Computed properties of LaTi2S4I (P4/mmm)

This crystal was built from YTi2S4I (P4/mmm; itself a randomly generated crystal) by replacing Y by La.

Structure relaxed by PBEsol in the program GPAW. Relaxed separately: the machine-learned potential SevenNet-l3i5.

Computing times, on virtual CPUs of a shared server
Method | k-points | One run
PBEsol (GPAW) | 9×9×5 | 6.3 min on 4 CPUs
r2SCAN (VASP) | 9×9×5 | not given
SevenNet-l3i5 | n/a | under 1 s on 1 CPU
One run is the wall time to compute the 8-atom cell from scratch, at fixed geometry with those k-points, plus any analysis of its bands, orbitals and charges, which differs between methods.

The density of states is a broadened average over interpolated bands, and can be 20% or more from the value at the Fermi level itself. The formation energy's elemental references include the I2 molecule and the S8 molecule.

The crystal is tetragonal (P4/mmm). Its primitive cell in JSON:
{"lattice_angstrom": [[4.6962, 0.0, 0.0], [0.0, 4.6962, 0.0], [0.0, 0.0, 9.2924]], "species": ["S", "S", "S", "S", "Ti", "Ti", "La", "I"], "fractional": [[0.5, 0.0, 0.3111], [0.0, 0.5, 0.3111], [0.0, 0.5, 0.6889], [0.5, 0.0, 0.6889], [0.0, 0.0, 0.2909], [0.0, 0.0, 0.7091], [0.5, 0.5, 0.5], [0.0, 0.0, 0.0]]}

Property | Method and value
Formation energy (eV/atom) | PBEsol gives −1.447, SevenNet-l3i5 gives −1.414
Volume per atom (Å³) | PBEsol gives 25.62, SevenNet-l3i5 gives 27.63
Bulk modulus (GPa) | SevenNet-l3i5 gives 56
Density of states at E_F (states/eV per atom) | PBEsol gives 0.57
Shear modulus (GPa) | SevenNet-l3i5 gives 22
Highest phonon at Γ (cm⁻¹) | SevenNet-l3i5 gives 322

It has no band gap in PBEsol, and the states at the Fermi level are mainly Ti d.

At 0 K, local-orbital PBE in the program CP2K finds no imaginary vibration at the zone centre.